Relaxed structures: P-3m1 SrMg2Sb2(0001) on P4/nmm LaSF(101)

7 cells of SrMg2Sb2(0001) on 4 of LaSF(101), with [1-100] along [010]; the film is strained by −1.1% and −2.7% in the plane and +1.2% along its normal. The learned potential PET-MAD placed the film on the substrate, for up to three pairs of terminations. DFT then relaxed up to 6 Å on each side of the interface, with the rest of the substrate held and the rest of the film rigid, and the same atoms of each slab alone.

The interface (48 F, 48 La, 42 Mg, 48 S, 42 Sb and 21 Sr atoms), relaxed in r2SCAN+rVV10:
249
Lattice="-8.0772 0 0 -4.0386 -16.046 0 0 0 57.6" pbc="T T F"
S -10.09 -14.307 7.024
S -6.052 -14.307 7.024
S -6.052 -6.284 7.024
S -2.013 -6.284 7.024
F -10.102 -10.918 7.483
F -6.063 -10.918 7.483
F -6.063 -2.895 7.483
F -2.025 -2.895 7.483
La -8.074 -12.614 8.154
La -4.035 -12.614 8.154
La -8.074 -4.591 8.154
La -4.035 -4.591 8.154
La -10.098 -8.687 8.5
La -6.06 -8.687 8.5
La -6.06 -0.664 8.5
La -2.021 -0.664 8.5
F -8.081 -10.023 9.066
F -4.043 -10.023 9.066
F -8.081 -2 9.066
F -4.043 -2 9.066
S -8.078 -15.047 9.805
S -4.039 -15.047 9.805
S -8.078 -7.024 9.805
S -4.039 -7.024 9.805
S -10.095 -12.205 10.411
S -6.057 -12.205 10.411
S -6.057 -4.182 10.411
S -2.018 -4.182 10.411
F -10.096 -9.124 10.978
F -6.057 -9.124 10.978
F -6.057 -1.101 10.978
F -2.019 -1.101 10.978
La -8.078 -10.549 11.756
La -4.039 -10.549 11.756
La -8.078 -2.526 11.756
La -4.039 -2.526 11.756
La -10.096 -14.739 11.931
La -6.058 -14.739 11.931
La -6.058 -6.716 11.931
La -2.019 -6.716 11.931
F -8.077 -8.132 12.727
F -4.039 -8.132 12.727
F -8.077 -0.109 12.727
F -4.039 -0.109 12.727
S -8.077 -13.053 13.257
S -4.039 -13.053 13.257
S -8.077 -5.03 13.257
S -4.039 -5.03 13.257
S -10.097 -10.217 13.942
S -6.058 -10.217 13.942
S -6.058 -2.194 13.942
S -2.019 -2.194 13.942
F -10.097 -15.138 14.472
F -6.058 -15.138 14.472
F -6.058 -7.115 14.472
F -2.019 -7.115 14.472
La -8.077 -8.49 15.273
La -4.039 -8.49 15.273
La -8.077 -0.467 15.273
La -4.039 -0.467 15.273
La -10.097 -12.747 15.416
La -6.058 -12.747 15.416
La -6.058 -4.724 15.416
La -2.019 -4.724 15.416
F -8.077 -14.122 16.217
F -4.039 -14.122 16.217
F -8.077 -6.099 16.217
F -4.039 -6.099 16.217
S -8.077 -11.02 16.747
S -4.039 -11.02 16.747
S -8.077 -2.997 16.747
S -4.039 -2.997 16.747
S -10.097 -8.184 17.432
S -6.058 -8.184 17.432
S -6.058 -0.161 17.432
S -2.019 -0.161 17.432
F -10.097 -13.105 17.962
F -6.058 -13.105 17.962
F -6.058 -5.082 17.962
F -2.019 -5.082 17.962
La -8.077 -14.48 18.763
La -4.039 -14.48 18.763
La -8.077 -6.457 18.763
La -4.039 -6.457 18.763
La -10.097 -10.714 18.906
La -6.058 -10.714 18.906
La -6.058 -2.691 18.906
La -2.019 -2.691 18.906
F -8.077 -12.089 19.707
F -4.039 -12.089 19.707
F -8.077 -4.066 19.707
F -4.039 -4.066 19.707
S -8.077 -8.987 20.237
S -4.039 -8.987 20.237
S -8.077 -0.964 20.237
S -4.039 -0.964 20.237
S -10.097 -14.174 20.922
S -6.058 -14.174 20.922
S -6.058 -6.151 20.922
S -2.019 -6.151 20.922
F -10.097 -11.072 21.451
F -6.058 -11.072 21.451
F -6.058 -3.049 21.451
F -2.019 -3.049 21.451
La -4.043 -12.441 22.24
La -4.032 -4.447 22.232
La -8.077 -12.462 22.271
La -8.081 -4.441 22.252
La -10.091 -8.673 22.402
La -6.069 -8.668 22.418
La -6.05 -0.655 22.385
La -2.012 -0.654 22.411
F -8.08 -10.069 23.241
F -4.048 -10.037 23.23
F -8.043 -2.015 23.201
F -4.043 -2.039 23.18
S -4.056 -14.976 23.689
S -4.026 -6.993 23.715
S -8.068 -15.034 23.824
S -8.093 -7.005 23.783
S -10.12 -12.076 24.377
S -6.052 -12.139 24.434
S -6.06 -4.089 24.362
S -2.009 -4.129 24.352
F -1.975 -1.136 24.957
F -6.112 -9.148 25.066
F -6.001 -1.062 25.111
F -10.041 -9.146 25.292
La -3.999 -2.479 25.644
La -4.089 -10.399 25.723
La -8.038 -2.363 25.711
La -10.213 -14.606 25.831
La -8.034 -10.481 25.809
La -2.049 -6.655 25.999
La -6.039 -6.564 25.958
La -6.037 -14.647 26.073
F -4.172 -8.122 26.518
F -0.094 -0.029 26.547
F -7.848 -8.108 26.909
S -8.188 -13.047 26.979
S -4.013 -4.924 26.997
S -8.133 -4.844 26.998
F -3.347 -0.656 27.066
S -3.961 -12.918 27.203
Mg -7.677 -8.047 28.954
Mg -3.498 -1.128 29.03
Mg -11.677 -14.717 29.174
Mg -7.68 -3.768 29.168
Sb -6.309 -1.25 29.151
Mg -7.733 -12.772 29.328
Mg -3.533 -10.812 29.281
Mg -3.652 -5.717 29.274
Sb -6.27 -10.397 29.428
Sb -2.309 -8.235 29.494
Sb -6.215 -14.979 30.018
Sb -6.279 -5.955 30.145
Sb -2.239 -3.437 30.075
Sb -10.242 -12.775 30.537
Sr -8.881 -10.327 31.995
Sr -4.883 -8.223 31.957
Sr -8.977 -5.852 32.016
Sr -4.921 -3.547 31.995
Sr -0.815 -1.241 31.987
Sr -8.876 -15.13 32.069
Sr -4.962 -12.738 32.111
Sb -11.615 -15.029 34.064
Sb -7.576 -12.737 34.064
Sb -3.538 -10.445 34.064
Sb -7.576 -8.152 34.064
Sb -3.538 -5.86 34.064
Sb -7.576 -3.568 34.064
Sb -3.538 -1.276 34.064
Mg -6.217 -15.03 34.983
Mg -10.255 -12.737 34.983
Mg -6.217 -10.445 34.983
Mg -2.178 -8.153 34.983
Mg -6.217 -5.86 34.983
Mg -2.178 -3.568 34.983
Mg -6.217 -1.276 34.983
Mg -11.625 -15.03 36.974
Mg -7.586 -12.738 36.974
Mg -3.547 -10.446 36.974
Mg -7.586 -8.154 36.974
Mg -3.547 -5.861 36.974
Mg -7.586 -3.569 36.974
Mg -3.548 -1.277 36.974
Sb -6.228 -15.03 37.894
Sb -10.266 -12.738 37.894
Sb -6.228 -10.446 37.894
Sb -2.189 -8.153 37.894
Sb -6.228 -5.861 37.894
Sb -2.189 -3.569 37.894
Sb -6.228 -1.277 37.894
Sr -8.921 -15.031 39.94
Sr -4.882 -12.738 39.94
Sr -8.921 -10.446 39.94
Sr -4.882 -8.154 39.94
Sr -8.921 -5.862 39.94
Sr -4.882 -3.569 39.94
Sr -0.844 -1.277 39.94
Sb -11.615 -15.029 41.986
Sb -7.576 -12.737 41.986
Sb -3.538 -10.445 41.986
Sb -7.576 -8.152 41.986
Sb -3.538 -5.86 41.986
Sb -7.576 -3.568 41.986
Sb -3.538 -1.276 41.986
Mg -6.217 -15.03 42.905
Mg -10.255 -12.737 42.905
Mg -6.217 -10.445 42.905
Mg -2.178 -8.153 42.905
Mg -6.217 -5.86 42.905
Mg -2.178 -3.568 42.905
Mg -6.217 -1.276 42.905
Mg -11.625 -15.03 44.896
Mg -7.586 -12.738 44.896
Mg -3.547 -10.446 44.896
Mg -7.586 -8.154 44.896
Mg -3.547 -5.861 44.896
Mg -7.586 -3.569 44.896
Mg -3.548 -1.277 44.896
Sb -6.228 -15.03 45.816
Sb -10.266 -12.738 45.816
Sb -6.228 -10.446 45.816
Sb -2.189 -8.153 45.816
Sb -6.228 -5.861 45.816
Sb -2.189 -3.569 45.816
Sb -6.228 -1.277 45.816
Sr -8.909 -15.032 47.843
Sr -4.871 -12.74 47.843
Sr -8.909 -10.447 47.843
Sr -4.871 -8.155 47.843
Sr -8.909 -5.863 47.843
Sr -4.871 -3.571 47.843
Sr -0.832 -1.278 47.843
Sb -11.605 -15.033 49.972
Sb -7.566 -12.74 49.972
Sb -3.528 -10.448 49.972
Sb -7.566 -8.156 49.972
Sb -3.528 -5.863 49.972
Sb -7.566 -3.571 49.972
Sb -3.528 -1.279 49.972
Mg -6.207 -15.03 50.589
Mg -10.245 -12.738 50.589
Mg -6.207 -10.446 50.589
Mg -2.168 -8.153 50.589
Mg -6.207 -5.861 50.589
Mg -2.168 -3.569 50.589
Mg -6.207 -1.276 50.589

The strained slab of P-3m1 SrMg2Sb2(0001) alone (42 Mg, 42 Sb and 21 Sr atoms), relaxed in r2SCAN+rVV10:
105
Lattice="-8.0772 0 0 -4.0386 -16.046 0 0 0 34.56" pbc="T T F"
Mg -11.644 -15.043 6.629
Mg -7.606 -12.751 6.629
Mg -3.567 -10.459 6.63
Mg -7.606 -8.167 6.63
Mg -3.567 -5.875 6.63
Mg -7.606 -3.583 6.63
Mg -3.567 -1.29 6.629
Sb -6.242 -15.044 7.254
Sb -10.282 -12.752 7.254
Sb -6.243 -10.46 7.254
Sb -2.203 -8.168 7.255
Sb -6.243 -5.876 7.254
Sb -2.204 -3.584 7.254
Sb -6.243 -1.291 7.253
Sr -8.933 -15.047 9.379
Sr -4.894 -12.755 9.379
Sr -8.932 -10.463 9.379
Sr -4.894 -8.17 9.379
Sr -8.933 -5.878 9.379
Sr -4.894 -3.586 9.379
Sr -0.855 -1.294 9.379
Sb -11.615 -15.047 11.406
Sb -7.576 -12.755 11.406
Sb -3.538 -10.462 11.406
Sb -7.576 -8.17 11.406
Sb -3.538 -5.878 11.406
Sb -7.576 -3.586 11.406
Sb -3.538 -1.293 11.406
Mg -6.217 -15.047 12.325
Mg -10.256 -12.755 12.325
Mg -6.217 -10.463 12.325
Mg -2.179 -8.17 12.325
Mg -6.217 -5.878 12.325
Mg -2.179 -3.586 12.325
Mg -6.217 -1.293 12.325
Mg -11.625 -15.048 14.316
Mg -7.586 -12.756 14.316
Mg -3.548 -10.463 14.316
Mg -7.586 -8.171 14.316
Mg -3.548 -5.879 14.316
Mg -7.586 -3.587 14.316
Mg -3.548 -1.294 14.316
Sb -6.228 -15.048 15.236
Sb -10.267 -12.756 15.236
Sb -6.228 -10.463 15.236
Sb -2.189 -8.171 15.236
Sb -6.228 -5.879 15.236
Sb -2.189 -3.587 15.236
Sb -6.228 -1.294 15.236
Sr -8.921 -15.048 17.282
Sr -4.883 -12.756 17.282
Sr -8.921 -10.464 17.282
Sr -4.883 -8.171 17.282
Sr -8.921 -5.879 17.282
Sr -4.883 -3.587 17.282
Sr -0.844 -1.294 17.282
Sb -11.615 -15.047 19.328
Sb -7.576 -12.755 19.328
Sb -3.538 -10.462 19.328
Sb -7.576 -8.17 19.328
Sb -3.538 -5.878 19.328
Sb -7.576 -3.586 19.328
Sb -3.538 -1.293 19.328
Mg -6.217 -15.047 20.247
Mg -10.256 -12.755 20.247
Mg -6.217 -10.463 20.247
Mg -2.179 -8.17 20.247
Mg -6.217 -5.878 20.247
Mg -2.179 -3.586 20.247
Mg -6.217 -1.293 20.247
Mg -11.625 -15.048 22.238
Mg -7.586 -12.756 22.238
Mg -3.548 -10.463 22.238
Mg -7.586 -8.171 22.238
Mg -3.548 -5.879 22.238
Mg -7.586 -3.587 22.238
Mg -3.548 -1.294 22.238
Sb -6.228 -15.048 23.158
Sb -10.267 -12.756 23.158
Sb -6.228 -10.463 23.158
Sb -2.189 -8.171 23.158
Sb -6.228 -5.879 23.158
Sb -2.189 -3.587 23.158
Sb -6.228 -1.294 23.158
Sr -8.909 -15.05 25.185
Sr -4.871 -12.757 25.185
Sr -8.909 -10.465 25.185
Sr -4.871 -8.173 25.185
Sr -8.909 -5.881 25.185
Sr -4.871 -3.588 25.185
Sr -0.832 -1.296 25.185
Sb -11.605 -15.05 27.314
Sb -7.567 -12.758 27.314
Sb -3.528 -10.466 27.314
Sb -7.567 -8.173 27.314
Sb -3.528 -5.881 27.314
Sb -7.567 -3.589 27.314
Sb -3.528 -1.296 27.314
Mg -6.207 -15.048 27.931
Mg -10.245 -12.755 27.931
Mg -6.207 -10.463 27.931
Mg -2.168 -8.171 27.931
Mg -6.207 -5.879 27.931
Mg -2.168 -3.586 27.931
Mg -6.207 -1.294 27.931
